Relaxed surfaces of TlCuZn10S12 (P3)

Miller indices refer to the conventional cell with roughly a = 6.6 Å, c = 12.6 Å. A slab's termination, or an adsorbate's site, needn't be the most stable one. Unless it was free, the lattice is the bulk crystal's, which may come from another functional.

A (11-20) slab (4 Cu, 48 S, 4 Tl and 40 Zn atoms), relaxed in r2SCAN with the first 48 atoms held:
96
Lattice="11.4987 0 0 0 12.5753 0 0 0 25.5721" pbc="T T F"
S 9.446 11.722 10.519
Zn 1.984 3.164 10.619
Zn 9.542 3.164 10.573
S 1.915 5.507 10.626
S 5.751 5.507 10.626
S 9.582 5.507 10.629
Zn 1.93 9.384 10.615
Zn 5.753 9.384 10.644
Zn 9.565 9.384 10.621
S 2.077 11.722 10.563
Zn 5.723 3.164 10.689
S 5.724 11.722 10.798
Cu 3.833 0.049 11.733
Zn 7.666 0.007 11.733
S 3.833 2.343 11.733
S 7.666 2.352 11.733
S 0 2.49 11.733
Zn 0 6.288 11.733
Zn 3.833 6.27 11.733
Zn 7.666 6.266 11.733
S 0 8.649 11.733
S 3.833 8.606 11.733
S 7.666 8.6 11.733
Tl 0 12.507 11.733
S 3.697 11.722 13.839
Zn 3.792 3.164 13.892
Zn 7.733 3.164 13.938
S 0.002 5.507 13.945
S 3.833 5.507 13.948
S 7.664 5.507 13.945
Zn 3.816 9.384 13.941
Zn 7.679 9.384 13.934
S 7.827 11.722 13.882
Zn 11.472 3.164 14.008
Zn 0.004 9.384 13.964
S 11.474 11.722 14.118
Zn 1.916 0.007 15.053
Cu 9.582 0.049 15.053
S 9.582 2.343 15.053
S 1.916 2.352 15.053
S 5.749 2.49 15.053
Zn 1.916 6.266 15.053
Zn 5.749 6.288 15.053
Zn 9.582 6.27 15.053
S 1.916 8.6 15.053
S 5.749 8.649 15.053
S 9.582 8.606 15.053
Tl 5.749 12.507 15.053
S 7.847 11.782 7.042
S 3.688 11.765 7.072
S 0 5.535 7.23
S 3.828 5.612 7.227
S 7.671 5.619 7.222
S 11.483 11.878 7.164
Zn 3.781 3.502 7.841
Zn 7.763 3.51 7.848
Zn 3.79 9.664 7.804
Zn 7.722 9.697 7.781
Zn 11.491 9.794 7.809
Zn 11.455 3.421 7.868
Zn 9.6 6.215 8.347
Tl 5.8 12.431 8.314
Zn 1.837 12.478 8.319
Cu 9.602 12.456 8.313
S 1.914 2.322 8.416
S 9.57 2.267 8.419
S 5.76 2.48 8.413
Zn 1.896 6.205 8.35
Zn 5.753 6.22 8.356
S 1.879 8.597 8.403
S 9.616 8.602 8.407
S 5.758 8.652 8.403
S 2.124 11.729 17.249
S 9.396 11.685 17.184
Zn 2.021 3.089 17.326
Zn 9.53 3.124 17.258
S 1.912 5.494 17.264
S 5.748 5.481 17.257
S 9.583 5.51 17.275
Zn 1.934 9.343 17.318
Zn 9.554 9.306 17.331
Zn 5.702 3.067 17.41
Zn 5.755 9.346 17.364
S 5.721 11.738 17.508
Zn 0.01 6.627 17.834
Zn 3.837 6.59 17.841
Zn 7.648 6.589 17.847
Tl 11.485 0.242 17.936
Zn 7.628 0.327 17.915
Cu 3.873 0.353 17.867
S 0.001 8.747 18.44
S 3.829 2.45 18.513
S 7.681 2.457 18.455
S 11.494 2.627 18.464
S 3.83 8.696 18.463
S 7.662 8.688 18.488

A (11-20) slab (6 Cu, 72 S, 6 Tl and 60 Zn atoms), relaxed in r2SCAN with the first 48 atoms held:
144
Lattice="11.4987 0 0 0 12.5753 0 0 0 32.2109" pbc="T T F"
S 3.697 11.722 13.839
Zn 3.792 3.164 13.892
Zn 7.733 3.164 13.938
S 0.002 5.507 13.945
S 3.833 5.507 13.948
S 7.664 5.507 13.945
Zn 3.816 9.384 13.941
Zn 7.679 9.384 13.934
S 7.827 11.722 13.882
Zn 11.472 3.164 14.008
Zn 0.004 9.384 13.964
S 11.474 11.722 14.118
Zn 1.916 0.007 15.053
Cu 9.582 0.049 15.053
S 9.582 2.343 15.053
S 1.916 2.352 15.053
S 5.749 2.49 15.053
Zn 1.916 6.266 15.053
Zn 5.749 6.288 15.053
Zn 9.582 6.27 15.053
S 1.916 8.6 15.053
S 5.749 8.649 15.053
S 9.582 8.606 15.053
Tl 5.749 12.507 15.053
Zn 9.542 3.164 17.212
S 2.077 11.722 17.202
S 9.446 11.722 17.158
Zn 1.984 3.164 17.257
Zn 5.723 3.164 17.328
S 1.915 5.507 17.264
S 5.751 5.507 17.265
S 9.582 5.507 17.268
Zn 1.93 9.384 17.253
Zn 5.753 9.384 17.283
Zn 9.565 9.384 17.26
S 5.724 11.722 17.437
Cu 3.833 0.049 18.372
Zn 7.666 0.007 18.372
S 3.833 2.343 18.372
S 7.666 2.352 18.372
S 0 2.49 18.372
Zn 0 6.288 18.372
Zn 3.833 6.27 18.372
Zn 7.666 6.266 18.372
S 0 8.649 18.372
S 3.833 8.606 18.372
S 7.666 8.6 18.372
Tl 0 12.507 18.372
S 3.679 11.737 7.009
S 7.849 11.748 6.975
S 11.48 11.856 7.1
S 11.497 5.526 7.232
S 3.828 5.608 7.234
S 7.667 5.616 7.227
Zn 3.786 9.659 7.816
Zn 7.72 9.686 7.79
Zn 11.49 9.789 7.81
Zn 11.454 3.418 7.892
Zn 3.776 3.502 7.868
Zn 7.76 3.511 7.873
Tl 5.798 12.441 8.212
Zn 1.829 12.494 8.24
Cu 9.599 12.473 8.23
Zn 1.893 6.209 8.343
Zn 9.599 6.22 8.34
S 5.757 2.478 8.443
Zn 5.751 6.23 8.358
S 1.875 8.598 8.431
S 9.616 8.604 8.434
S 5.755 8.659 8.438
S 1.912 2.324 8.453
S 9.567 2.271 8.45
S 9.43 11.728 10.425
S 2.096 11.724 10.478
Zn 9.543 3.154 10.632
S 1.916 5.506 10.625
S 5.749 5.499 10.631
S 9.58 5.5 10.624
Zn 1.975 3.165 10.687
Zn 5.723 3.158 10.746
Zn 1.929 9.394 10.656
Zn 5.752 9.418 10.693
Zn 9.562 9.396 10.664
S 5.716 11.749 10.71
Cu 3.829 -0.001 11.706
Zn 7.666 6.247 11.725
Zn 3.832 6.254 11.727
Zn 11.496 6.263 11.725
S 3.834 8.6 11.74
S 7.662 8.593 11.74
S 11.496 8.641 11.743
Tl 0 12.456 11.69
Zn 7.659 12.544 11.702
S 3.831 2.308 11.751
S 7.664 2.327 11.752
S 11.497 2.472 11.752
Zn 3.798 3.139 20.548
S 3.687 11.705 20.452
S 7.84 11.732 20.541
Zn 7.729 3.133 20.591
S 0.001 5.49 20.565
S 3.832 5.496 20.567
S 7.666 5.49 20.564
Zn 0.002 9.384 20.617
Zn 3.822 9.361 20.59
Zn 7.674 9.387 20.58
Zn 11.479 3.135 20.656
S 11.466 11.727 20.799
Zn 1.915 6.289 21.621
Zn 5.752 6.311 21.622
Zn 9.581 6.291 21.616
S 1.918 2.344 21.703
S 9.587 2.328 21.705
S 5.751 2.504 21.703
S 1.916 8.616 21.699
S 9.576 8.618 21.698
S 5.754 8.666 21.71
Tl 5.724 12.514 21.689
Zn 1.945 12.573 21.691
Cu 9.577 0.017 21.783
S 1.915 5.507 23.849
S 5.746 5.496 23.845
Zn 9.53 3.147 23.893
S 9.582 5.524 23.858
S 2.127 11.733 23.896
S 9.385 11.674 23.893
Zn 2.025 3.113 23.968
Zn 1.931 9.347 23.974
Zn 9.552 9.292 23.989
Zn 5.756 9.352 24.03
Zn 5.701 3.095 24.06
S 5.718 11.746 24.147
Zn 0.01 6.623 24.44
Zn 3.837 6.595 24.449
Tl 11.487 0.265 24.546
Cu 3.872 0.361 24.524
Zn 7.646 6.587 24.457
Zn 7.614 0.348 24.565
S 7.681 2.478 25.095
S 11.495 2.643 25.099
S 0.002 8.732 25.086
S 3.828 8.691 25.112
S 7.659 8.674 25.142
S 3.829 2.463 25.155
